Relaxed structures from a DFT study of SiH3(NiPr2) adsorbed on TiN(111), with a full layer of NH in the places of the next N

They can include metastable forms and reference structures, such as a clean host or a free molecule. Learned potentials proposed many of the starting structures, and made any amorphous part.

A slab (C6H29N49O12SiTi48), relaxed in r2SCAN+rVV10 with the first 48 atoms held:
145
Lattice="10.3475 0 0 -5.1737 8.9612 0 0 0 31" pbc="T T F"
O 1.725 0 5
O 6.898 0 5
O -0.862 1.494 5
O 4.311 1.494 5
O 1.725 2.987 5
O 6.898 2.987 5
O -0.862 4.481 5
O 4.311 4.481 5
O -3.449 5.974 5
O 1.725 5.974 5
O -0.862 7.468 5
O 4.311 7.468 5
Ti 3.449 0 5.95
Ti 8.623 0 5.95
Ti 0.862 1.494 5.95
Ti 6.036 1.494 5.95
Ti -1.725 2.987 5.95
Ti 3.449 2.987 5.95
Ti 0.862 4.481 5.95
Ti 6.036 4.481 5.95
Ti -1.725 5.974 5.95
Ti 3.449 5.974 5.95
Ti -4.311 7.468 5.95
Ti 0.862 7.468 5.95
N 0 0 7.17
N 5.174 0 7.17
N 2.587 1.494 7.17
N 7.761 1.494 7.17
N 0 2.987 7.17
N 5.174 2.987 7.17
N -2.587 4.481 7.17
N 2.587 4.481 7.17
N 0 5.974 7.17
N 5.174 5.974 7.17
N -2.587 7.468 7.17
N 2.587 7.468 7.17
Ti 1.725 0 8.389
Ti 6.898 0 8.389
Ti -0.862 1.494 8.389
Ti 4.311 1.494 8.389
Ti 1.725 2.987 8.389
Ti 6.898 2.987 8.389
Ti -0.862 4.481 8.389
Ti 4.311 4.481 8.389
Ti -3.449 5.974 8.389
Ti 1.725 5.974 8.389
Ti -0.862 7.468 8.389
Ti 4.311 7.468 8.389
N 3.449 0 9.611
N 8.623 0 9.61
N 0.862 1.494 9.61
N 6.036 1.494 9.61
N -1.724 2.988 9.611
N 3.449 2.988 9.61
N 0.862 4.481 9.611
N 6.037 4.481 9.611
N -1.724 5.975 9.612
N 3.449 5.974 9.61
N -4.311 7.468 9.611
N 0.862 7.468 9.611
Ti 0 0.003 10.832
Ti 5.174 0.002 10.836
Ti 2.586 1.497 10.833
Ti 7.761 1.492 10.833
Ti 0.001 2.988 10.835
Ti 5.173 2.987 10.833
Ti -2.586 4.483 10.839
Ti 2.588 4.482 10.832
Ti 0 5.975 10.838
Ti 5.174 5.976 10.835
Ti -2.586 7.469 10.839
Ti 2.59 7.469 10.832
N 1.724 0.002 12.05
N 6.9 0.001 12.05
N -0.862 1.494 12.05
N 6.898 2.987 12.049
N 4.311 4.481 12.05
N 1.726 5.974 12.049
N 4.311 1.496 12.05
N 1.725 2.988 12.05
N -0.862 4.484 12.056
N -3.447 5.976 12.056
N -0.863 7.467 12.055
N 4.311 7.469 12.05
Ti 3.455 0.008 13.281
Ti 8.624 0.003 13.284
Ti 0.865 1.491 13.282
Ti 6.042 1.505 13.282
Ti -1.718 2.989 13.281
Ti 3.451 2.991 13.283
Ti 0.863 4.479 13.284
Ti 6.035 4.488 13.282
Ti -1.721 5.98 13.308
Ti 3.444 5.977 13.282
Ti 0.866 7.476 13.278
Ti 6.034 7.469 13.283
N 5.176 0.005 14.347
N 7.759 4.478 14.348
N 0.001 -0.001 14.358
N 2.587 1.493 14.357
N 7.762 1.497 14.357
N 0.001 2.984 14.355
N 5.176 2.99 14.357
N 2.585 4.482 14.358
N 0.005 5.976 14.358
N 5.17 5.975 14.354
N -2.589 7.473 14.357
N 2.585 7.468 14.357
H 5.193 0.016 15.36
H 2.558 1.502 15.371
H 7.763 1.48 15.372
H 0 2.957 15.369
H 5.161 2.983 15.372
H 7.724 4.411 15.358
H 2.584 4.469 15.373
H 0.094 5.987 15.367
H 5.141 5.96 15.368
H 2.595 7.448 15.371
H -2.627 7.55 15.366
H 5.162 8.953 15.373
H -3.323 5.941 16.725
H -0.98 4.624 16.752
H -1.3 6.746 16.814
H 3.794 0.244 16.898
H 0.857 7.947 16.964
H -1.851 3.264 17.45
H 6.291 4.506 17.433
C -1.325 4.191 17.694
C 6.815 5.435 17.672
H -2.8 8.51 17.696
H 0.946 6.372 17.77
C -1.04 7.237 17.759
C 0.482 7.36 17.807
C -1.713 8.61 17.753
H -0.451 3.945 18.3
H 6.145 6.068 18.258
C -2.245 5.151 18.45
H 3.702 0.209 18.661
H 0.801 7.848 18.731
N -1.541 6.378 18.842
H -2.53 4.654 19.385
Si -1.704 6.935 20.459
H -2.991 7.629 20.768
H -0.614 7.894 20.766
H -1.618 5.758 21.359

A slab (C6H29N49O12SiTi48), relaxed in r2SCAN+rVV10 with the first 48 atoms held:
145
Lattice="10.3475 0 0 -5.1737 8.9612 0 0 0 31" pbc="T T F"
O 1.725 0 5
O 6.898 0 5
O -0.862 1.494 5
O 4.311 1.494 5
O 1.725 2.987 5
O 6.898 2.987 5
O -0.862 4.481 5
O 4.311 4.481 5
O -3.449 5.974 5
O 1.725 5.974 5
O -0.862 7.468 5
O 4.311 7.468 5
Ti 3.449 0 5.95
Ti 8.623 0 5.95
Ti 0.862 1.494 5.95
Ti 6.036 1.494 5.95
Ti -1.725 2.987 5.95
Ti 3.449 2.987 5.95
Ti 0.862 4.481 5.95
Ti 6.036 4.481 5.95
Ti -1.725 5.974 5.95
Ti 3.449 5.974 5.95
Ti -4.311 7.468 5.95
Ti 0.862 7.468 5.95
N 0 0 7.17
N 5.174 0 7.17
N 2.587 1.494 7.17
N 7.761 1.494 7.17
N 0 2.987 7.17
N 5.174 2.987 7.17
N -2.587 4.481 7.17
N 2.587 4.481 7.17
N 0 5.974 7.17
N 5.174 5.974 7.17
N -2.587 7.468 7.17
N 2.587 7.468 7.17
Ti 1.725 0 8.389
Ti 6.898 0 8.389
Ti -0.862 1.494 8.389
Ti 4.311 1.494 8.389
Ti 1.725 2.987 8.389
Ti 6.898 2.987 8.389
Ti -0.862 4.481 8.389
Ti 4.311 4.481 8.389
Ti -3.449 5.974 8.389
Ti 1.725 5.974 8.389
Ti -0.862 7.468 8.389
Ti 4.311 7.468 8.389
N 3.449 0 9.61
N 8.623 0.001 9.611
N 0.862 1.494 9.61
N 6.036 1.494 9.612
N -1.725 2.987 9.612
N 3.449 2.987 9.611
N 0.862 4.481 9.611
N 6.036 4.48 9.611
N -1.725 5.974 9.611
N 3.45 5.974 9.61
N -4.312 7.468 9.61
N 0.862 7.468 9.61
Ti 0.001 0.001 10.834
Ti 5.173 -0.001 10.834
Ti 2.587 1.494 10.833
Ti 7.761 1.494 10.839
Ti 0.001 2.988 10.836
Ti 5.174 2.988 10.838
Ti -2.586 4.481 10.84
Ti 2.587 4.482 10.833
Ti 0 5.975 10.834
Ti 5.173 5.976 10.834
Ti -2.588 7.469 10.833
Ti 2.586 7.467 10.833
N 1.724 2.987 12.049
N -0.862 7.469 12.049
N 4.311 7.467 12.049
N 1.724 0 12.051
N 6.897 0 12.051
N -0.862 1.495 12.053
N 4.311 1.493 12.051
N 6.899 2.987 12.058
N -0.862 4.48 12.053
N 4.311 4.482 12.051
N -3.45 5.974 12.051
N 1.725 5.975 12.05
Ti 3.451 0.006 13.284
Ti 0.86 1.493 13.283
Ti 6.036 1.498 13.29
Ti -1.725 2.991 13.298
Ti 3.442 2.991 13.28
Ti 0.861 4.489 13.281
Ti 6.037 4.484 13.29
Ti -1.719 5.983 13.279
Ti 3.451 5.975 13.284
Ti -4.306 7.467 13.282
Ti 0.868 7.474 13.282
Ti 3.455 8.959 13.279
N 5.168 2.987 14.347
N 5.173 0 14.357
N 2.585 1.495 14.357
N 7.76 1.49 14.354
N 0 2.988 14.354
N -2.587 4.486 14.356
N 2.585 4.48 14.357
N 0 5.977 14.356
N 5.174 5.975 14.358
N -2.585 7.468 14.357
N 2.589 7.468 14.357
N 5.173 8.96 14.356
H 7.786 1.416 15.365
H 2.574 1.479 15.371
H 0.047 2.988 15.367
H 5.103 2.979 15.357
H -2.559 4.539 15.368
H 2.574 4.478 15.371
H -0.003 5.991 15.37
H 5.154 5.984 15.373
H -2.591 7.46 15.371
H 2.583 7.455 15.371
H -0.024 8.929 15.37
H 5.172 8.92 15.37
H 5.919 1.591 16.776
H 7.576 2.964 16.829
H 5.92 4.311 16.815
H -0.672 1.69 16.863
H -0.673 4.258 16.921
H 4.304 1.671 17.474
H 4.3 4.187 17.495
H 8.402 0.796 17.708
C 5.37 1.665 17.718
C 9.021 1.696 17.739
C 8.151 2.954 17.761
C -1.343 4.221 17.785
C 5.364 4.202 17.75
H -1.979 5.109 17.764
H 5.583 0.771 18.308
H 5.561 5.079 18.369
C 5.76 2.926 18.494
H -0.693 1.641 18.629
H -0.736 4.263 18.692
N 7.181 2.94 18.865
H 5.2 2.916 19.437
Si 7.619 2.531 20.474
H 7.622 1.069 20.783
H -1.36 3.031 20.758
H 6.64 3.167 21.39

A slab (C6H29N49O12SiTi48), relaxed in r2SCAN+rVV10 with the first 48 atoms held:
145
Lattice="10.3475 0 0 -5.1737 8.9612 0 0 0 31" pbc="T T F"
O 1.725 0 5
O 6.898 0 5
O -0.862 1.494 5
O 4.311 1.494 5
O 1.725 2.987 5
O 6.898 2.987 5
O -0.862 4.481 5
O 4.311 4.481 5
O -3.449 5.974 5
O 1.725 5.974 5
O -0.862 7.468 5
O 4.311 7.468 5
Ti 3.449 0 5.95
Ti 8.623 0 5.95
Ti 0.862 1.494 5.95
Ti 6.036 1.494 5.95
Ti -1.725 2.987 5.95
Ti 3.449 2.987 5.95
Ti 0.862 4.481 5.95
Ti 6.036 4.481 5.95
Ti -1.725 5.974 5.95
Ti 3.449 5.974 5.95
Ti -4.311 7.468 5.95
Ti 0.862 7.468 5.95
N 0 0 7.17
N 5.174 0 7.17
N 2.587 1.494 7.17
N 7.761 1.494 7.17
N 0 2.987 7.17
N 5.174 2.987 7.17
N -2.587 4.481 7.17
N 2.587 4.481 7.17
N 0 5.974 7.17
N 5.174 5.974 7.17
N -2.587 7.468 7.17
N 2.587 7.468 7.17
Ti 1.725 0 8.389
Ti 6.898 0 8.389
Ti -0.862 1.494 8.389
Ti 4.311 1.494 8.389
Ti 1.725 2.987 8.389
Ti 6.898 2.987 8.389
Ti -0.862 4.481 8.389
Ti 4.311 4.481 8.389
Ti -3.449 5.974 8.389
Ti 1.725 5.974 8.389
Ti -0.862 7.468 8.389
Ti 4.311 7.468 8.389
N 3.449 0 9.611
N 8.623 0.001 9.611
N 0.863 1.494 9.611
N 6.036 1.494 9.611
N -1.725 2.987 9.61
N 3.449 2.987 9.611
N 0.863 4.481 9.611
N 6.035 4.481 9.611
N -1.724 5.974 9.61
N 3.45 5.975 9.611
N -4.311 7.468 9.611
N 0.862 7.469 9.61
Ti 0.001 0 10.837
Ti 5.175 0.001 10.834
Ti 2.588 1.495 10.837
Ti 7.76 1.495 10.835
Ti 0 2.989 10.836
Ti 5.175 2.987 10.835
Ti -2.587 4.482 10.834
Ti 2.589 4.481 10.835
Ti 0 5.977 10.832
Ti 5.173 5.975 10.835
Ti -2.586 7.468 10.835
Ti 2.586 7.467 10.834
N -0.863 4.482 12.048
N 1.725 5.976 12.05
N 1.725 0 12.053
N 6.897 0.001 12.051
N -0.862 1.494 12.052
N 4.312 1.494 12.053
N 1.726 2.987 12.052
N 6.898 2.987 12.052
N 4.311 4.481 12.052
N -3.449 5.974 12.051
N -0.862 7.468 12.051
N 4.312 7.467 12.052
Ti 3.451 0.002 13.284
Ti 8.623 0.005 13.282
Ti 0.866 1.499 13.289
Ti 6.034 1.497 13.286
Ti 3.45 2.994 13.289
Ti 8.621 2.988 13.284
Ti 0.868 4.488 13.276
Ti 6.038 4.483 13.282
Ti -1.72 5.973 13.281
Ti 3.454 5.983 13.286
Ti -4.305 7.469 13.287
Ti 0.863 7.472 13.284
N 0.001 0.001 14.346
N 0 2.989 14.343
N 5.173 0 14.359
N 2.586 1.496 14.359
N 7.761 1.494 14.359
N 5.173 2.989 14.358
N -2.586 4.481 14.354
N 2.587 4.485 14.355
N 0.001 5.973 14.357
N 5.176 5.976 14.359
N -2.585 7.466 14.356
N 2.587 7.47 14.357
H 2.598 1.466 15.373
H 7.738 1.464 15.373
H -0.011 3.049 15.353
H 5.171 2.981 15.373
H 2.586 4.493 15.369
H 7.741 4.476 15.368
H -0.001 5.962 15.371
H 5.173 5.953 15.374
H -2.553 7.433 15.369
H 2.559 7.464 15.371
H 5.154 8.942 15.357
H -0.006 8.95 15.373
H -1.423 3.08 16.832
H -0.004 1.478 16.881
H 1.341 3.198 16.851
H -3.745 8.449 16.939
H 4.072 8.213 17.027
H -1.365 4.711 17.495
H 1.137 4.822 17.506
C 1.374 0.148 17.808
H 8.269 0.52 17.796
H 2.224 0.833 17.775
C 0.052 0.917 17.821
C -1.341 3.651 17.761
C 1.198 3.764 17.776
C 4.033 8.925 17.858
H 8.131 3.424 18.373
H 2.084 3.618 18.397
C -0.06 3.317 18.526
H -3.7 8.488 18.704
H 4.027 8.353 18.789
N -0.015 1.901 18.912
H -0.095 3.884 19.464
Si 0.398 1.514 20.533
H 0.023 0.107 20.818
H 1.847 1.654 20.869
H -0.346 2.434 21.43

A slab (C6H29N49O12SiTi48), relaxed in rev-vdW-DF2 with the first 48 atoms held:
145
Lattice="10.362 0 0 -5.181 8.9737 0 0 0 31.0434" pbc="T T F"
O 1.727 0 5.007
O 6.908 0 5.007
O -0.863 1.496 5.007
O 4.317 1.496 5.007
O 1.727 2.991 5.007
O 6.908 2.991 5.007
O -0.863 4.487 5.007
O 4.317 4.487 5.007
O -3.454 5.982 5.007
O 1.727 5.982 5.007
O -0.863 7.479 5.007
O 4.317 7.479 5.007
Ti 3.454 0 5.958
Ti 8.635 0 5.958
Ti 0.863 1.496 5.958
Ti 6.045 1.496 5.958
Ti -1.727 2.991 5.958
Ti 3.454 2.991 5.958
Ti 0.863 4.487 5.958
Ti 6.045 4.487 5.958
Ti -1.727 5.982 5.958
Ti 3.454 5.982 5.958
Ti -4.317 7.479 5.958
Ti 0.863 7.479 5.958
N 0 0 7.18
N 5.181 0 7.18
N 2.591 1.496 7.18
N 7.772 1.496 7.18
N 0 2.991 7.18
N 5.181 2.991 7.18
N -2.591 4.487 7.18
N 2.591 4.487 7.18
N 0 5.982 7.18
N 5.181 5.982 7.18
N -2.591 7.479 7.18
N 2.591 7.479 7.18
Ti 1.727 0 8.401
Ti 6.908 0 8.401
Ti -0.863 1.496 8.401
Ti 4.317 1.496 8.401
Ti 1.727 2.991 8.401
Ti 6.908 2.991 8.401
Ti -0.863 4.487 8.401
Ti 4.317 4.487 8.401
Ti -3.454 5.982 8.401
Ti 1.727 5.982 8.401
Ti -0.863 7.479 8.401
Ti 4.317 7.479 8.401
N 3.454 0 9.624
N 8.636 0.001 9.623
N 0.864 1.496 9.623
N 6.045 1.497 9.623
N -1.726 2.993 9.624
N 3.454 2.992 9.623
N 0.864 4.488 9.624
N 6.045 4.488 9.624
N -1.726 5.983 9.625
N 3.454 5.983 9.623
N -4.316 7.478 9.624
N 0.864 7.479 9.624
Ti 0.001 0.002 10.849
Ti 2.591 1.499 10.849
Ti 7.773 1.496 10.849
Ti 5.181 2.992 10.849
Ti 2.593 4.489 10.849
Ti 2.594 7.48 10.849
Ti 5.182 0.003 10.851
Ti 0.002 2.993 10.85
Ti -2.589 4.489 10.854
Ti 0.001 5.984 10.854
Ti 5.182 5.985 10.85
Ti -2.589 7.48 10.854
N 1.727 0.001 12.066
N 6.91 0.002 12.066
N -0.863 1.496 12.066
N 4.318 1.498 12.067
N 1.728 2.992 12.066
N 6.909 2.992 12.065
N -0.863 4.489 12.071
N 4.318 4.488 12.066
N -3.452 5.984 12.071
N 1.729 5.983 12.066
N -0.863 7.478 12.07
N 4.318 7.479 12.067
Ti 3.459 0.006 13.297
Ti 8.636 0.003 13.299
Ti 0.867 1.493 13.296
Ti 6.051 1.506 13.297
Ti -1.72 2.994 13.297
Ti 3.456 2.994 13.299
Ti 0.866 4.485 13.299
Ti 6.044 4.493 13.297
Ti -1.723 5.987 13.318
Ti 3.451 5.984 13.297
Ti 0.868 7.486 13.295
Ti 6.043 7.479 13.299
N 0.002 0 14.384
N 5.184 0.004 14.374
N 2.592 1.495 14.383
N 7.773 1.499 14.384
N 0.003 2.989 14.38
N 5.184 2.994 14.384
N 2.589 4.488 14.384
N 7.771 4.485 14.375
N 0.004 5.984 14.381
N 5.179 5.983 14.381
N -2.59 7.481 14.383
N 2.59 7.479 14.382
H 5.196 0.022 15.396
H 2.57 1.5 15.407
H 7.776 1.487 15.408
H 0.007 2.961 15.403
H 5.172 2.992 15.408
H 7.739 4.431 15.395
H 2.59 4.476 15.409
H 0.078 5.989 15.401
H 5.155 5.971 15.405
H -2.623 7.535 15.404
H 2.602 7.463 15.406
H 5.172 8.967 15.408
H -0.936 4.575 16.842
H -3.287 5.898 16.903
H -1.249 6.728 16.934
H 3.839 0.223 17.035
H 0.91 7.959 17.023
H -1.777 3.206 17.596
H 6.367 4.452 17.652
C -1.242 4.146 17.81
H 1.043 6.364 17.813
C 6.903 5.391 17.867
C -0.961 7.217 17.881
C 0.567 7.354 17.878
H -2.741 8.483 17.879
C -1.646 8.59 17.903
H -0.335 3.908 18.385
H 6.249 6.029 18.479
C -2.137 5.11 18.599
H 3.803 0.179 18.812
H 0.918 7.839 18.801
N -1.421 6.341 18.975
H -2.393 4.606 19.549
Si -1.488 6.853 20.624
H -0.408 7.852 20.873
H -2.784 7.489 21.041
H -1.292 5.651 21.488

A slab (C6H29N49O12SiTi48), relaxed in vdW-DF2 with the first 48 atoms held:
145
Lattice="10.6041 0 0 -5.3021 9.1834 0 0 0 31.7688" pbc="T T F"
O 1.768 0 5.124
O 7.069 0 5.124
O -0.883 1.531 5.124
O 4.418 1.531 5.124
O 1.768 3.061 5.124
O 7.069 3.061 5.124
O -0.883 4.592 5.124
O 4.418 4.592 5.124
O -3.535 6.122 5.124
O 1.768 6.122 5.124
O -0.883 7.653 5.124
O 4.418 7.653 5.124
Ti 3.534 0 6.098
Ti 8.837 0 6.098
Ti 0.883 1.531 6.098
Ti 6.186 1.531 6.098
Ti -1.768 3.061 6.098
Ti 3.534 3.061 6.098
Ti 0.883 4.592 6.098
Ti 6.186 4.592 6.098
Ti -1.768 6.122 6.098
Ti 3.534 6.122 6.098
Ti -4.418 7.653 6.098
Ti 0.883 7.653 6.098
N 0 0 7.348
N 5.302 0 7.348
N 2.651 1.531 7.348
N 7.953 1.531 7.348
N 0 3.061 7.348
N 5.302 3.061 7.348
N -2.651 4.592 7.348
N 2.651 4.592 7.348
N 0 6.122 7.348
N 5.302 6.122 7.348
N -2.651 7.653 7.348
N 2.651 7.653 7.348
Ti 1.768 0 8.597
Ti 7.069 0 8.597
Ti -0.883 1.531 8.597
Ti 4.418 1.531 8.597
Ti 1.768 3.061 8.597
Ti 7.069 3.061 8.597
Ti -0.883 4.592 8.597
Ti 4.418 4.592 8.597
Ti -3.535 6.122 8.597
Ti 1.768 6.122 8.597
Ti -0.883 7.653 8.597
Ti 4.418 7.653 8.597
N 3.535 0 9.848
N 8.837 0.001 9.847
N 0.884 1.531 9.847
N 6.186 1.531 9.847
N -1.767 3.062 9.848
N 3.534 3.062 9.847
N 0.883 4.592 9.848
N 6.186 4.593 9.848
N -1.767 6.123 9.848
N 3.534 6.123 9.847
N -4.418 7.653 9.848
N 0.883 7.653 9.848
Ti 0 0.003 11.102
Ti 5.303 0.003 11.104
Ti 2.65 1.534 11.102
Ti 7.953 1.53 11.101
Ti 0.001 3.062 11.102
Ti 5.301 3.061 11.101
Ti -2.651 4.593 11.105
Ti 2.653 4.594 11.102
Ti 0 6.124 11.106
Ti 5.301 6.124 11.102
Ti -2.651 7.654 11.106
Ti 2.654 7.654 11.102
N 1.766 0.002 12.345
N 7.07 0.001 12.345
N -0.884 1.53 12.345
N 4.418 1.532 12.346
N 1.768 3.062 12.346
N 7.069 3.061 12.343
N -0.884 4.593 12.348
N 4.417 4.592 12.345
N -3.535 6.123 12.347
N 1.768 6.123 12.345
N -0.884 7.653 12.348
N 4.418 7.654 12.346
Ti 3.539 0.006 13.612
Ti 8.837 0.003 13.615
Ti 0.887 1.528 13.615
Ti 6.191 1.541 13.614
Ti -1.762 3.063 13.611
Ti 3.536 3.064 13.615
Ti 0.884 4.59 13.613
Ti 6.184 4.599 13.611
Ti -1.765 6.127 13.628
Ti 3.53 6.125 13.615
Ti 0.885 7.66 13.611
Ti 6.183 7.654 13.613
N 0.001 -0.001 14.697
N 5.303 0.004 14.689
N 2.651 1.53 14.697
N 7.953 1.534 14.697
N 0 3.06 14.694
N 5.303 3.064 14.697
N 2.649 4.593 14.697
N 7.951 4.59 14.686
N 0.001 6.123 14.694
N 5.299 6.123 14.693
N -2.653 7.655 14.693
N 2.649 7.653 14.697
H 5.317 0.019 15.707
H 2.641 1.532 15.716
H 7.957 1.528 15.717
H 0.001 3.043 15.714
H 5.297 3.065 15.717
H 7.928 4.548 15.701
H 2.648 4.586 15.717
H 0.049 6.12 15.711
H 5.281 6.115 15.713
H 2.651 7.645 15.717
H -2.68 7.692 15.71
H 5.295 9.178 15.717
H -1.053 4.7 17.282
H -3.433 6.057 17.257
H -1.348 6.907 17.347
H 3.882 0.193 17.423
H 0.821 8.104 17.475
H 8.661 3.359 18.004
H 6.441 4.631 17.997
C -1.403 4.284 18.23
C 6.974 5.563 18.212
H -2.848 8.693 18.219
H 0.919 6.524 18.275
C -1.085 7.394 18.289
C 0.458 7.514 18.323
C -1.76 8.788 18.28
H -0.53 4.035 18.838
H 6.315 6.206 18.801
C -2.319 5.274 18.989
H 3.784 0.168 19.186
H 0.793 8.001 19.242
N -1.593 6.516 19.387
H -2.606 4.782 19.925
Si -1.677 7.023 21.049
H -0.6 8.003 21.315
H -2.964 7.665 21.441
H -1.511 5.828 21.909
